Relaxed surfaces of GaFO2H2 (P-1)

Miller indices refer to the conventional cell with roughly a = 7.4 Å, b = 7.4 Å, c = 7.4 Å, alpha = 90.0°, beta = 90.0°, gamma = 90.0°. A slab's termination, or an adsorbate's site, needn't be the most stable one. Unless it was free, the lattice is the bulk crystal's, which may come from another functional.

A (100) slab (16 F, 16 Ga, 32 H and 32 O atoms), relaxed in r2SCAN+rVV10 with the first 40 atoms held:
96
Lattice="7.3228 0 0 -0.003 7.4035 0 0 0 28.7811" pbc="T T F"
O 4.078 1.854 12.044
O 5.448 4.242 12.045
O 5.447 6.868 12.011
H 5.445 5.249 12.141
O 0.575 5.538 12.119
H 1.529 5.544 12.42
Ga 3.611 3.694 12.546
Ga 7.272 3.694 12.546
Ga 3.61 7.396 12.546
Ga 7.271 7.396 12.546
H 5.693 1.844 12.672
O 6.647 1.85 12.973
H 1.776 2.139 12.951
O 1.774 3.146 13.047
O 3.144 5.534 13.048
O 1.775 0.52 13.081
H 1.77 0.468 14.089
H 3.09 5.537 14.053
F 4.175 0.346 14.375
F 4.174 3.341 14.406
F 6.926 4.209 14.425
F 6.927 6.879 14.399
H 1.767 3.205 14.714
H 6.466 1.832 14.814
O 1.768 3.157 15.724
O 1.768 0.541 15.766
H 1.759 1.55 15.848
O 6.616 1.832 15.803
O 3.061 5.552 15.758
H 2.095 5.542 16.055
Ga 3.587 3.69 16.249
Ga 7.248 3.69 16.249
Ga 3.585 7.392 16.249
Ga 7.246 7.392 16.249
H 5.078 1.838 16.442
H 5.414 5.83 16.65
O 4.112 1.828 16.74
O 0.557 5.548 16.694
O 5.405 6.839 16.732
O 5.405 4.223 16.773
F 4.308 0.559 7.093
F 7.001 4.141 7.073
H 1.814 3.488 7.325
H 6.307 1.74 7.584
H 1.782 1.41 8.151
O 1.881 3.213 8.253
O 1.779 0.452 8.356
O 3.228 5.535 8.381
H 2.252 5.574 8.435
O 6.716 1.79 8.464
Ga 3.675 0.019 8.688
Ga 7.28 3.721 8.791
Ga 0.057 0.035 9.02
Ga 3.564 3.768 9.024
H 5.045 1.919 9.16
H 5.525 5.899 9.207
O 0.585 5.57 9.28
O 5.54 6.887 9.269
O 4.081 1.919 9.354
O 5.425 4.209 9.361
H 0.797 5.525 10.24
H 5.471 4.171 10.354
F 0.272 3.24 10.632
F 3.156 7.09 10.694
F 0.356 0.561 10.779
F 2.97 4.081 10.768
H 5.432 6.924 11.023
H 4.081 1.839 11.052
H 0.717 5.571 17.665
H 5.394 4.181 17.769
F 0.312 3.125 17.996
F 2.932 6.945 18.046
F 0.214 0.437 18.139
F 3.081 4.04 18.103
H 4.031 1.808 18.41
H 5.396 6.97 18.432
O 3.833 1.779 19.377
O 5.46 4.207 19.443
O 5.343 6.919 19.42
H 5.423 5.188 19.558
O 0.49 5.515 19.565
Ga 7.288 3.653 19.772
Ga 3.472 7.366 19.776
H 1.405 5.525 19.904
Ga 7.146 0.034 20.025
Ga 3.591 3.599 19.994
O 6.702 1.938 20.361
O 1.705 3.275 20.447
O 3.238 5.557 20.481
O 1.779 0.441 20.575
H 1.689 2.331 20.694
H 5.878 2.026 20.869
H 3.28 5.5 21.445
H 1.658 0.139 21.489
F 4.236 3.162 21.631
F 6.861 6.962 21.736

A (10-1) slab (16 F, 16 Ga, 32 H and 32 O atoms), relaxed in r2SCAN+rVV10 with the first 34 atoms held:
96
Lattice="7.4035 0 0 -0.0107 10.38 0 0 0 24.4186" pbc="T T F"
O 5.537 5.383 10.263
H 4.183 2.428 10.787
H 0.467 7.624 10.792
Ga 3.699 0.058 11.009
Ga 7.401 0.058 11.009
O 1.837 0.777 10.979
Ga 3.694 5.248 11.009
Ga 7.396 5.248 11.009
O 5.551 9.72 11.04
H 6.921 2.873 11.226
H 3.205 8.069 11.231
O 1.851 5.114 11.755
O 6.869 3.589 11.935
O 3.156 8.79 11.939
H 5.541 9.256 11.937
O 4.243 3.613 11.959
H 5.25 3.68 12.028
O 0.541 8.818 11.969
H 1.549 8.871 12.032
H 1.852 1.972 12.194
H 1.845 4.231 12.225
F 4.209 6.346 12.573
F 6.88 6.33 12.553
F 4.049 0.961 12.719
F 7.044 0.984 12.741
O 1.855 2.652 12.936
H 1.833 6.301 13.174
O 5.548 8.634 13.483
Ga 3.695 2.683 13.621
Ga 7.397 2.683 13.621
Ga 3.69 7.873 13.621
Ga 7.392 7.873 13.621
O 1.832 7.112 13.76
H 5.548 9.445 14.069
H 1.851 7.458 6.993
F 3.931 1.47 7.148
F 7.201 1.598 7.055
F 4.006 6.713 7.138
F 7.086 6.513 7.3
H 1.831 1.463 7.838
O 1.827 8.008 7.791
O 5.541 3.396 8.322
O 1.84 2.144 8.535
Ga 3.785 2.604 8.48
Ga 7.31 2.627 8.475
Ga 0.026 7.776 8.476
Ga 3.653 7.814 8.464
H 5.536 4.26 8.775
O 5.533 8.009 8.96
F 0.285 9.507 9.314
F 3.401 9.548 9.308
F 0.436 4.218 9.421
F 3.248 4.187 9.424
H 5.544 8.655 9.705
H 5.546 6.23 9.774
H 5.844 1.603 10.047
H 2.156 6.793 10.011
H 1.847 1.271 10.12
O 4.229 1.689 10.121
O 6.839 1.65 10.079
O 0.508 6.896 10.118
O 3.146 6.861 10.07
O 5.539 2.803 14.246
F 0.364 4.427 14.321
F 3.308 4.414 14.451
F 3.099 9.455 14.467
F 0.448 9.406 14.718
H 5.544 1.2 14.885
H 5.528 3.47 14.968
O 6.859 6.932 15.236
O 3.239 1.803 15.301
H 5.876 6.955 15.278
O 5.542 0.344 15.362
O 0.477 1.905 15.365
H 2.26 1.868 15.382
O 4.16 7.034 15.36
H 1.798 6.796 15.533
Ga 3.686 0.056 15.955
Ga 0.069 5.305 15.974
Ga 0.025 0.213 16.101
H 0.438 2.658 16.083
Ga 3.559 5.346 16.068
H 4.153 7.772 16.07
O 5.528 4.814 16.233
O 1.791 6.131 16.248
O 1.899 0.058 16.787
O 0.423 3.835 17.04
H 5.553 4.278 17.037
O 4.161 9.022 17.033
H 3.465 3.261 17.117
H 1.351 3.91 17.358
O 3.164 4.135 17.391
H 5.052 9.196 17.397
H 1.962 9.701 17.406
O 6.659 10.019 17.648
H 7.254 9.984 18.4

A (100) slab (16 F, 16 Ga, 32 H and 32 O atoms), relaxed in r2SCAN+rVV10 with the first 40 atoms held:
96
Lattice="7.3228 0 0 -0.003 7.4035 0 0 0 28.7433" pbc="T T F"
O 4.078 1.854 12.013
O 5.448 4.242 12.014
O 5.447 6.868 11.98
H 5.445 5.249 12.11
O 0.575 5.538 12.088
H 1.529 5.544 12.389
Ga 3.611 3.694 12.515
Ga 7.272 3.694 12.515
Ga 3.61 7.396 12.515
Ga 7.271 7.396 12.515
H 5.693 1.844 12.641
O 6.647 1.85 12.942
H 1.776 2.139 12.92
O 1.774 3.146 13.016
O 3.144 5.534 13.017
O 1.775 0.52 13.05
H 3.09 5.537 14.022
H 1.77 0.468 14.058
F 4.175 0.346 14.344
F 4.174 3.341 14.375
F 6.926 4.209 14.394
F 6.927 6.879 14.368
H 1.767 3.205 14.683
H 6.466 1.832 14.783
O 1.768 0.541 15.735
O 1.768 3.157 15.693
O 3.061 5.552 15.727
H 1.759 1.55 15.817
O 6.616 1.832 15.772
H 2.095 5.542 16.025
Ga 3.587 3.69 16.218
Ga 7.248 3.69 16.218
Ga 3.585 7.392 16.218
Ga 7.246 7.392 16.218
H 5.078 1.838 16.411
H 5.414 5.83 16.619
O 4.112 1.828 16.709
O 5.405 4.223 16.742
O 0.557 5.548 16.663
O 5.405 6.839 16.701
F 4.192 3.166 7.098
F 7.061 4.208 7.067
H 1.789 3.334 7.366
H 6.357 1.873 7.482
O 1.795 0.507 8.349
H 1.808 1.497 8.285
O 1.811 3.194 8.327
O 6.691 1.782 8.389
H 2.202 5.542 8.422
O 3.178 5.58 8.363
Ga 3.671 3.688 8.737
Ga 7.277 3.746 8.785
Ga 0.022 0.045 8.931
Ga 3.535 7.329 8.949
H 5.49 5.853 9.01
O 5.471 6.846 9.027
H 5.053 1.74 9.071
O 4.104 1.707 9.331
O 5.45 4.18 9.346
O 0.556 5.625 9.268
H 0.767 5.588 10.228
H 5.443 4.173 10.335
F 0.277 3.243 10.631
F 0.254 0.557 10.714
F 3.111 3.98 10.655
F 3.029 6.984 10.752
H 4.103 1.855 11.021
H 5.456 6.906 11.001
H 0.698 5.565 17.639
H 5.405 4.187 17.726
F 0.252 3.105 17.969
F 2.981 4.091 18.002
F 0.208 0.395 18.078
F 3.045 7.055 18.087
H 4.115 1.853 18.438
H 5.392 6.908 18.398
O 3.98 1.888 19.418
O 5.37 6.874 19.385
O 0.476 5.398 19.496
O 5.383 4.182 19.598
H 5.395 5.171 19.673
Ga 7.279 3.583 19.778
Ga 3.46 3.68 19.77
Ga 3.574 0.004 19.945
H 1.386 5.468 19.851
Ga 7.147 7.369 20.003
H 5.68 1.889 20.208
O 6.651 1.884 20.292
O 1.697 0.441 20.387
O 1.737 3.128 20.406
O 3.129 5.441 20.423
H 1.736 2.137 20.451
H 1.697 0.301 21.349
H 3.171 5.501 21.388
F 3.956 0.278 21.677
F 6.969 6.791 21.686

A (100) slab (24 F, 24 Ga, 48 H and 48 O atoms), relaxed in r2SCAN+rVV10 with the first 56 atoms held:
144
Lattice="7.3228 0 0 -0.003 7.4035 0 0 0 36.1484" pbc="T T F"
H 3.09 5.537 14.022
H 1.77 0.468 14.058
F 4.175 0.346 14.344
F 4.174 3.341 14.375
F 6.926 4.209 14.394
F 6.927 6.879 14.368
H 1.767 3.205 14.683
H 6.466 1.832 14.783
O 1.768 0.541 15.735
O 1.768 3.157 15.693
O 3.061 5.552 15.727
H 1.759 1.55 15.817
O 6.616 1.832 15.772
H 2.095 5.542 16.025
Ga 3.587 3.69 16.218
Ga 7.248 3.69 16.218
Ga 3.585 7.392 16.218
Ga 7.246 7.392 16.218
H 5.078 1.838 16.411
H 5.414 5.83 16.619
O 4.112 1.828 16.709
O 5.405 4.223 16.742
O 0.557 5.548 16.663
O 5.405 6.839 16.701
H 0.707 5.548 17.653
H 5.406 4.175 17.752
F 0.247 3.171 18.041
F 0.246 0.501 18.067
F 2.999 4.039 18.06
F 2.998 7.034 18.091
H 4.083 1.843 18.413
H 5.403 6.913 18.377
O 4.029 1.846 19.418
O 5.399 4.234 19.419
O 5.398 6.86 19.385
H 5.397 5.241 19.515
O 0.526 5.53 19.493
H 1.48 5.536 19.794
Ga 3.562 3.686 19.92
Ga 7.223 3.686 19.92
Ga 3.561 7.388 19.92
Ga 7.222 7.388 19.92
H 5.644 1.837 20.046
O 6.598 1.843 20.347
H 1.728 2.131 20.325
O 1.725 3.138 20.421
O 3.095 5.526 20.422
O 1.726 0.512 20.455
H 3.041 5.529 21.427
H 1.721 0.46 21.463
F 4.126 0.338 21.749
F 4.125 3.333 21.78
F 6.877 4.201 21.799
F 6.878 6.872 21.773
H 1.718 3.198 22.088
H 6.417 1.825 22.188
F 4.218 3.166 7.124
F 7.067 4.235 7.082
H 1.8 3.344 7.376
H 6.339 1.888 7.52
H 1.82 1.511 8.308
O 1.823 3.211 8.339
O 1.805 0.521 8.379
O 6.702 1.806 8.417
H 2.216 5.556 8.43
O 3.192 5.594 8.382
Ga 3.682 3.701 8.753
Ga 7.287 3.764 8.794
Ga 0.031 0.067 8.964
H 5.501 5.876 9.027
O 5.481 6.868 9.042
Ga 3.542 7.341 8.986
H 5.059 1.754 9.123
O 0.564 5.641 9.287
O 4.107 1.723 9.371
O 5.46 4.198 9.37
H 0.78 5.605 10.243
H 5.453 4.186 10.354
F 0.285 3.266 10.643
F 0.265 0.559 10.748
F 3.126 3.996 10.669
F 3.042 6.987 10.783
H 5.462 6.929 11.032
H 4.08 1.838 11.071
O 5.452 6.898 12.008
O 4.041 1.844 12.063
O 5.456 4.228 12.087
O 0.557 5.56 12.144
H 5.449 5.212 12.178
H 1.504 5.561 12.409
Ga 3.615 3.699 12.516
Ga 7.276 3.706 12.515
Ga 3.609 7.4 12.568
Ga 7.274 7.398 12.568
H 5.725 1.853 12.678
O 6.671 1.857 12.949
H 1.777 2.185 12.908
O 1.771 3.172 13.005
O 3.179 5.537 13.034
O 1.773 0.502 13.065
O 1.724 3.171 23.082
O 3.031 5.547 23.119
O 1.715 0.515 23.16
H 1.704 1.504 23.233
O 6.595 1.827 23.158
H 2.076 5.53 23.39
Ga 3.539 3.677 23.567
Ga 7.201 3.682 23.572
Ga 3.533 7.386 23.622
Ga 7.187 7.383 23.624
H 4.997 1.833 23.797
O 0.472 5.523 24.028
H 5.358 5.859 23.965
O 5.347 6.845 24.033
O 4.042 1.829 24.066
O 5.35 4.187 24.119
H 0.631 5.529 25
H 5.35 4.16 25.101
F 0.202 3.1 25.341
F 2.936 4.077 25.373
F 0.149 0.376 25.473
F 3.002 7.039 25.478
H 4.053 1.838 25.816
H 5.341 6.897 25.788
O 3.925 1.87 26.795
O 5.319 6.857 26.77
O 0.421 5.386 26.883
O 5.33 4.162 26.986
Ga 7.227 3.565 27.148
Ga 3.407 3.668 27.138
H 5.343 5.151 27.059
H 1.334 5.452 27.23
Ga 3.52 7.393 27.338
Ga 7.097 7.348 27.398
H 5.632 1.872 27.598
O 6.603 1.866 27.673
O 1.646 0.425 27.779
H 1.685 2.126 27.831
O 1.686 3.117 27.78
O 3.078 5.428 27.803
H 1.648 0.293 28.742
H 3.11 5.474 28.769
F 3.913 0.276 29.065
F 6.91 6.776 29.081

A (011) slab (24 F, 24 Ga, 48 H and 48 O atoms), relaxed in r2SCAN+rVV10 with the first 62 atoms held:
144
Lattice="7.4052 0 0 0.0561 10.411 0 0 0 28.9034" pbc="T T F"
F 1.844 5.165 11.209
O 6.879 3.641 11.472
O 4.202 3.659 11.474
H 5.212 3.688 11.512
O 3.222 8.84 11.472
O 0.538 8.865 11.481
H 1.546 8.9 11.519
O 4.179 6.271 12.238
H 5.884 6.272 12.213
O 6.89 6.302 12.177
O 4.105 0.978 12.301
O 6.936 0.997 12.304
H 5.094 0.867 12.412
F 1.844 2.613 12.556
H 3.875 5.587 12.917
H 7.23 0.321 12.979
F 5.572 8.608 12.998
Ga 3.666 2.746 13.157
Ga 7.368 2.746 13.157
Ga 3.694 7.951 13.157
Ga 7.397 7.951 13.157
H 0.102 5.17 13.335
F 1.816 7.295 13.315
H 3.513 10.315 13.397
F 5.488 2.879 13.758
H 2.238 4.624 13.902
O 0.396 4.494 14.01
O 3.226 4.513 14.012
O 0.498 9.6 14.136
H 1.504 9.63 14.1
O 3.208 9.631 14.076
H 2.119 1.803 14.802
O 3.13 1.832 14.84
O 0.453 1.85 14.841
H 5.842 7.002 14.795
O 6.85 7.037 14.833
O 4.165 7.062 14.842
F 5.488 0.326 15.104
H 0.358 2.565 15.551
F 5.516 4.778 15.634
H 4.084 7.774 15.557
Ga 3.642 0.171 15.76
Ga 7.344 0.171 15.76
Ga 3.67 5.377 15.76
Ga 7.372 5.377 15.76
F 1.823 5.976 15.887
H 3.255 2.98 15.964
H 6.982 8.189 15.97
F 1.796 0.017 16.417
O 0.489 3.717 16.688
O 3.174 3.692 16.679
H 1.498 3.751 16.726
O 4.21 8.922 16.681
O 6.886 8.904 16.68
H 5.22 8.951 16.719
O 4.131 1.123 17.445
H 5.836 1.124 17.421
O 6.841 1.154 17.385
O 4.113 6.241 17.509
O 6.943 6.26 17.511
H 5.101 6.13 17.619
F 1.852 7.875 17.763
H 0.076 7.056 6.019
H 3.332 1.552 6.183
O 4.106 1.995 6.542
H 6.211 1.489 6.576
O 6.766 7.256 6.63
O 7.116 1.423 6.924
H 5.002 6.461 6.851
O 4.068 6.437 7.125
F 1.862 7.922 7.522
H 0.007 0.006 8.069
Ga 3.769 2.753 8.123
F 5.617 3.45 8.091
H 3.629 5.156 8.128
Ga 7.373 7.982 8.147
F 1.869 2.23 8.18
Ga 7.388 2.698 8.178
Ga 3.7 7.851 8.19
H 2.465 9.869 8.554
F 5.511 8.12 8.733
H 1.492 4.432 8.833
O 3.286 4.468 8.788
O 3.379 9.64 8.798
O 0.305 9.744 8.758
O 0.515 4.353 8.921
H 5.854 1.699 9.672
O 4.159 1.765 9.693
H 2.116 6.91 9.704
O 0.461 6.991 9.692
O 6.842 1.755 9.751
O 3.108 6.954 9.769
F 5.531 5.505 9.986
H 4.098 2.447 10.42
H 0.384 7.668 10.424
Ga 7.381 5.297 10.547
F 5.574 9.954 10.53
Ga 3.678 0.077 10.551
Ga 7.364 0.1 10.582
F 1.822 0.634 10.64
Ga 3.694 5.305 10.571
H 6.954 2.904 10.804
H 3.262 8.104 10.799
H 3.837 0.427 18.089
F 5.512 3.399 18.206
H 7.213 5.57 18.159
H 0.054 0.006 18.345
Ga 7.38 7.995 18.347
Ga 3.638 2.785 18.356
Ga 7.337 2.792 18.381
H 3.41 5.141 18.441
Ga 3.679 7.994 18.373
F 1.76 2.169 18.452
F 5.504 8.212 18.883
O 0.42 9.764 19.024
H 2.229 9.867 18.994
O 3.109 4.476 19.125
O 3.196 9.762 19.167
O 0.429 4.447 19.318
H 1.417 4.478 19.255
O 6.832 1.905 20.046
O 4.047 2.016 20.121
H 5.855 1.963 20.113
F 5.518 5.693 20.111
O 3.287 7.121 20.08
O 0.386 7.257 20.111
H 2.342 7.27 20.272
Ga 7.357 0.193 20.667
Ga 3.664 5.367 20.702
Ga 3.522 0.304 20.786
H 4.049 2.751 20.83
Ga 7.356 5.547 20.786
H 0.338 7.991 20.824
F 5.493 10.251 20.817
F 1.695 0.99 20.885
F 1.844 5.406 21.424
O 4.165 4.023 21.798
O 0.371 9.234 21.812
H 5.071 4.19 22.131
H 1.265 9.347 22.184
O 3.228 9.85 22.317
O 6.69 4.998 22.355
H 3.994 9.356 22.624
H 7.387 4.774 22.978

A (100) slab (24 F, 24 Ga, 48 H and 48 O atoms), relaxed in r2SCAN+rVV10 with the first 56 atoms held:
144
Lattice="7.3228 0 0 -0.003 7.4035 0 0 0 36.1861" pbc="T T F"
H 1.77 0.468 14.089
H 3.09 5.537 14.053
F 4.175 0.346 14.375
F 4.174 3.341 14.406
F 6.926 4.209 14.425
F 6.927 6.879 14.399
H 1.767 3.205 14.714
H 6.466 1.832 14.814
O 1.768 3.157 15.724
O 1.768 0.541 15.766
H 1.759 1.55 15.848
O 6.616 1.832 15.803
O 3.061 5.552 15.758
H 2.095 5.542 16.055
Ga 3.587 3.69 16.249
Ga 7.248 3.69 16.249
Ga 3.585 7.392 16.249
Ga 7.246 7.392 16.249
H 5.078 1.838 16.442
H 5.414 5.83 16.65
O 4.112 1.828 16.74
O 0.557 5.548 16.694
O 5.405 6.839 16.732
O 5.405 4.223 16.773
H 0.707 5.548 17.684
H 5.406 4.175 17.783
F 0.246 0.501 18.098
F 0.247 3.171 18.072
F 2.999 4.039 18.091
F 2.998 7.034 18.122
H 4.083 1.843 18.444
H 5.403 6.913 18.408
O 4.029 1.846 19.449
O 5.399 4.234 19.45
O 5.398 6.86 19.416
H 5.397 5.241 19.546
O 0.526 5.53 19.524
H 1.48 5.536 19.825
Ga 3.562 3.686 19.951
Ga 7.223 3.686 19.951
Ga 3.561 7.388 19.951
Ga 7.222 7.388 19.951
H 5.644 1.837 20.077
O 6.598 1.843 20.378
H 1.728 2.131 20.356
O 1.726 0.512 20.486
O 1.725 3.138 20.452
O 3.095 5.526 20.453
H 1.721 0.46 21.494
H 3.041 5.529 21.458
F 4.126 0.338 21.78
F 4.125 3.333 21.811
F 6.877 4.201 21.83
F 6.878 6.872 21.804
H 1.718 3.198 22.119
H 6.417 1.825 22.219
F 4.317 0.587 7.127
F 6.997 4.149 7.087
H 1.826 3.49 7.346
H 6.281 1.732 7.626
H 1.787 1.418 8.177
O 1.883 3.221 8.276
O 1.785 0.461 8.386
O 3.236 5.544 8.398
H 2.26 5.585 8.429
O 6.718 1.796 8.492
Ga 3.681 0.029 8.716
Ga 7.278 3.726 8.802
Ga 0.061 0.045 9.053
Ga 3.56 3.779 9.059
H 5.042 1.931 9.214
H 5.527 5.909 9.237
O 0.584 5.574 9.294
O 5.542 6.896 9.297
O 4.076 1.928 9.397
O 5.424 4.216 9.384
H 0.811 5.527 10.247
H 5.472 4.168 10.374
F 0.275 3.249 10.644
F 3.16 7.083 10.71
F 0.366 0.542 10.816
F 2.981 4.093 10.804
H 4.047 1.862 11.102
H 5.456 6.947 11.062
O 5.461 6.903 12.049
O 4.031 1.866 12.093
O 5.443 4.228 12.086
H 5.442 5.216 12.175
O 0.554 5.534 12.175
H 1.501 5.539 12.439
Ga 7.27 3.699 12.548
Ga 3.604 7.394 12.548
Ga 3.616 3.695 12.605
Ga 7.273 7.385 12.601
H 5.721 1.847 12.7
O 6.666 1.862 12.971
H 1.77 2.169 12.951
O 1.773 0.489 13.095
O 1.761 3.156 13.053
O 3.177 5.533 13.065
O 1.719 3.178 23.115
O 3.026 5.539 23.133
O 1.707 0.524 23.18
O 6.592 1.821 23.191
H 1.703 1.515 23.256
H 2.073 5.53 23.407
Ga 3.534 3.677 23.642
Ga 7.193 3.689 23.603
Ga 3.534 7.375 23.593
Ga 7.184 7.391 23.653
H 4.99 1.82 23.814
H 5.36 5.855 24.025
O 4.031 1.802 24.067
O 5.358 4.183 24.133
O 0.471 5.549 24.064
O 5.342 6.845 24.087
H 0.655 5.558 25.029
H 5.356 4.155 25.128
F 0.261 3.13 25.365
F 2.89 6.921 25.414
F 0.153 0.431 25.535
F 3.031 4.031 25.48
H 3.942 1.788 25.759
H 5.343 6.974 25.818
O 3.767 1.762 26.727
O 5.407 4.19 26.815
O 5.289 6.907 26.803
H 5.369 5.17 26.929
O 0.433 5.505 26.955
Ga 7.239 3.638 27.142
Ga 3.415 7.347 27.143
H 1.351 5.512 27.285
Ga 7.091 0.02 27.418
Ga 3.545 3.578 27.367
O 6.651 1.928 27.743
O 1.657 3.26 27.819
O 3.189 5.537 27.855
O 1.731 0.423 27.958
H 1.639 2.316 28.07
H 5.836 2.022 28.266
H 3.227 5.487 28.82
H 1.619 0.121 28.872
F 4.194 3.115 28.996
F 6.804 6.956 29.129
